Relaxed structures: Cmme Pb2OClF(001) on Ima2 Ba2In2O5(100)

2 cells of Pb2OClF(001) on 2 of Ba2In2O5(100), with [100] along [001]; the film is strained by +4.1% and −2.0% in the plane and −0.2% along its normal. The learned potential PET-MAD placed the film on the substrate, for up to three pairs of terminations. DFT then relaxed up to 6 Å on each side of the interface, with the rest of the substrate held and the rest of the film rigid, and the same atoms of each slab alone.

The interface (24 Ba, 16 Cl, 16 F, 24 In, 76 O and 32 Pb atoms), relaxed in r2SCAN+rVV10:
188
Lattice="5.9602 0 0 0 12.2181 0 0 0 64" pbc="T T F"
O 3.001 3.656 7.414
O 3.001 9.765 7.414
In 2.968 5.389 8.115
In 2.968 11.498 8.115
O 2.933 0.383 9.703
O 2.933 6.492 9.703
O 5.782 2.768 10.184
O 5.782 8.877 10.184
Ba 3.045 2.927 10.393
Ba 3.045 9.036 10.393
Ba 5.94 0.22 10.513
Ba 5.94 6.329 10.513
In 5.941 3.1 12.232
O 1.51 4.613 12.153
O 4.454 4.67 12.197
In 5.941 9.209 12.232
O 1.51 10.722 12.153
O 4.454 10.779 12.197
O 1.485 1.521 12.426
O 1.485 7.63 12.426
In 2.954 0.003 12.461
O 4.424 1.51 12.479
In 2.954 6.112 12.461
O 4.424 7.619 12.479
Ba 2.98 3.143 14.15
Ba 0 6.021 14.15
Ba 2.98 9.252 14.15
Ba 0 12.13 14.15
O 5.802 3.382 14.615
O 2.821 5.782 14.615
O 5.802 9.491 14.615
O 2.821 11.891 14.615
In 3.132 0.379 16.505
O 5.184 0.802 16.505
O 2.204 2.253 16.505
In 0.152 2.676 16.505
In 3.132 6.488 16.505
O 5.184 6.911 16.505
O 2.204 8.362 16.505
In 0.152 8.785 16.505
O 5.802 3.382 18.396
O 2.821 5.782 18.396
O 5.802 9.491 18.396
O 2.821 11.891 18.396
Ba 2.98 3.143 18.86
Ba 0 6.021 18.86
Ba 2.98 9.252 18.86
Ba 0 12.13 18.86
O 4.464 1.501 20.544
O 1.484 1.553 20.544
O 4.464 7.61 20.544
O 1.484 7.662 20.544
In 2.951 0 20.678
In 5.931 3.055 20.678
In 2.951 6.109 20.678
In 5.931 9.164 20.678
O 1.484 4.556 20.812
O 4.464 4.608 20.812
O 1.484 10.665 20.812
O 4.464 10.717 20.812
Ba 0 0.088 22.496
Ba 2.98 2.966 22.496
Ba 0 6.197 22.496
Ba 2.98 9.075 22.496
O 2.821 0.327 22.96
O 5.802 2.727 22.96
O 2.821 6.436 22.96
O 5.802 8.836 22.96
In 0.152 3.433 24.851
O 2.204 3.856 24.851
O 5.184 5.307 24.851
In 3.132 5.73 24.851
In 0.152 9.543 24.851
O 2.204 9.965 24.851
O 5.184 11.416 24.851
In 3.132 11.839 24.851
O 2.821 0.327 26.741
O 5.802 2.727 26.741
O 2.821 6.436 26.741
O 5.802 8.836 26.741
Ba 0 0.088 27.206
Ba 2.98 2.966 27.206
Ba 0 6.197 27.206
Ba 2.98 9.075 27.206
O 4.457 4.593 28.848
O 1.498 4.6 28.909
O 1.447 10.687 28.899
In 2.934 12.217 28.93
In 5.939 3.041 29.039
In 2.983 6.108 29.002
O 4.418 10.699 28.969
O 1.492 1.52 29.053
O 4.436 1.469 29.122
In 5.927 9.151 29.11
O 1.504 7.648 29.237
O 4.464 7.617 29.219
Ba 5.929 0.104 30.846
Ba 2.917 9.343 30.833
Ba 2.95 3.035 30.917
Ba 0.035 5.766 30.892
O 0.061 3.136 31.154
O 3.152 5.658 31.325
O 5.944 9.541 31.314
O 2.691 12.091 31.336
In 3.191 6.633 33.035
F 1.101 7.004 33.033
In 2.981 0.321 33.238
O 3.675 8.559 33.321
Pb 5.78 9.275 33.428
F 4.902 11.699 33.384
O 3.136 2.256 33.776
Cl 4.813 5.52 34.705
Pb 2.232 3.78 35.105
Cl 1.874 11.72 35.24
Pb 5.108 1.474 35.592
Pb 2.273 7.776 35.772
O 0.668 2.83 36.61
O 3.638 2.873 36.674
O 3.667 9.019 36.843
O 0.848 8.979 36.855
Pb 5.142 4.212 37.839
Cl 2.231 5.772 37.879
Pb 2.245 10.365 37.946
Cl 5.1 0.143 38.04
Pb 5.225 7.943 37.986
Pb 2.143 1.762 38.089
F 0.697 3.097 39.574
F 3.679 3.098 39.575
F 0.699 9.207 39.575
F 3.677 9.206 39.574
Cl 2.188 0.044 41.167
Pb 5.169 1.839 41.17
Pb 2.186 4.356 41.167
Cl 5.168 6.153 41.167
Pb 2.189 7.948 41.17
Pb 5.166 10.465 41.167
O 0.697 3.097 42.437
O 3.679 3.101 42.436
O 0.699 9.21 42.436
O 3.677 9.206 42.437
Cl 5.167 0.041 43.703
Pb 2.191 1.836 43.7
Pb 5.168 4.361 43.703
Cl 2.187 6.15 43.703
Pb 5.171 7.945 43.7
Pb 2.188 10.47 43.703
F 0.697 3.097 45.294
F 3.679 3.098 45.296
F 0.699 9.207 45.296
F 3.677 9.206 45.294
Cl 2.188 0.044 46.887
Pb 5.169 1.839 46.891
Pb 2.186 4.356 46.888
Cl 5.168 6.153 46.887
Pb 2.189 7.948 46.891
Pb 5.166 10.465 46.888
O 0.697 3.097 48.157
O 3.679 3.101 48.157
O 0.699 9.21 48.157
O 3.677 9.206 48.157
Cl 5.167 0.041 49.423
Pb 2.191 1.836 49.421
Pb 5.168 4.361 49.424
Cl 2.187 6.15 49.423
Pb 5.171 7.945 49.421
Pb 2.188 10.47 49.424
F 0.697 3.097 51.015
F 3.679 3.098 51.017
F 0.699 9.207 51.017
F 3.677 9.206 51.015
Pb 5.116 1.828 52.629
Pb 2.243 4.366 52.628
Pb 2.136 7.937 52.629
Pb 5.223 10.475 52.628
Cl 2.192 0.052 52.658
Cl 5.172 6.161 52.658
O 0.699 3.098 53.833
O 3.679 9.207 53.833
O 3.68 3.098 53.995
O 0.7 9.207 53.995
Cl 5.177 0.044 55.055
Cl 2.197 6.154 55.055
Pb 2.051 1.851 55.175
Pb 5.303 4.342 55.173
Pb 5.032 7.96 55.175
Pb 2.323 10.451 55.173
F 0.697 3.094 56.566
F 3.677 9.204 56.566

The strained slab of Cmme Pb2OClF(001) alone (16 Cl, 16 F, 16 O and 32 Pb atoms), relaxed in r2SCAN+rVV10:
80
Lattice="5.9602 0 0 0 12.2181 0 0 0 35.84" pbc="T T F"
F 3.708 3.087 6.683
F 0.727 9.196 6.682
Pb 5.058 1.842 8.062
Pb 2.359 4.331 8.062
Pb 2.078 7.952 8.061
Pb 5.339 10.44 8.062
Cl 2.224 0.033 8.174
Cl 5.203 6.142 8.174
O 0.728 3.089 9.239
O 3.708 9.198 9.239
O 3.71 3.087 9.399
O 0.729 9.195 9.4
Cl 5.2 0.035 10.564
Pb 2.162 1.82 10.595
Pb 5.254 4.355 10.597
Cl 2.219 6.144 10.563
Pb 5.141 7.929 10.595
Pb 2.275 10.463 10.597
F 0.726 3.086 12.199
F 3.708 3.087 12.201
F 0.728 9.196 12.201
F 3.706 9.195 12.199
Cl 2.217 0.033 13.792
Pb 5.198 1.828 13.796
Pb 2.215 4.345 13.793
Cl 5.197 6.142 13.792
Pb 2.218 7.937 13.796
Pb 5.195 10.454 13.793
O 0.726 3.086 15.062
O 3.708 3.09 15.062
O 0.728 9.199 15.062
O 3.706 9.195 15.062
Cl 5.196 0.03 16.328
Pb 2.22 1.825 16.326
Pb 5.197 4.35 16.329
Cl 2.216 6.139 16.328
Pb 5.2 7.934 16.326
Pb 2.217 10.459 16.329
F 0.726 3.086 17.92
F 3.708 3.087 17.921
F 0.728 9.196 17.921
F 3.706 9.195 17.92
Cl 2.217 0.033 19.513
Pb 5.198 1.828 19.517
Pb 2.215 4.345 19.513
Cl 5.197 6.142 19.513
Pb 2.218 7.937 19.517
Pb 5.195 10.454 19.513
O 0.726 3.086 20.783
O 3.708 3.09 20.783
O 0.728 9.199 20.783
O 3.706 9.195 20.783
Cl 5.196 0.03 22.049
Pb 2.22 1.825 22.047
Pb 5.197 4.35 22.049
Cl 2.216 6.139 22.049
Pb 5.2 7.934 22.047
Pb 2.217 10.459 22.049
F 0.726 3.086 23.641
F 3.708 3.087 23.642
F 0.728 9.196 23.642
F 3.706 9.195 23.641
Cl 2.221 0.041 25.283
Pb 5.145 1.817 25.254
Pb 2.272 4.355 25.254
Cl 5.201 6.15 25.283
Pb 2.164 7.926 25.254
Pb 5.252 10.464 25.254
O 0.728 3.087 26.459
O 3.708 9.196 26.459
O 3.709 3.087 26.62
O 0.729 9.196 26.62
Cl 5.206 0.033 27.681
Cl 2.226 6.142 27.681
Pb 2.08 1.84 27.8
Pb 5.332 4.331 27.799
Pb 5.061 7.949 27.8
Pb 2.352 10.44 27.799
F 0.726 3.083 29.192
F 3.706 9.193 29.192
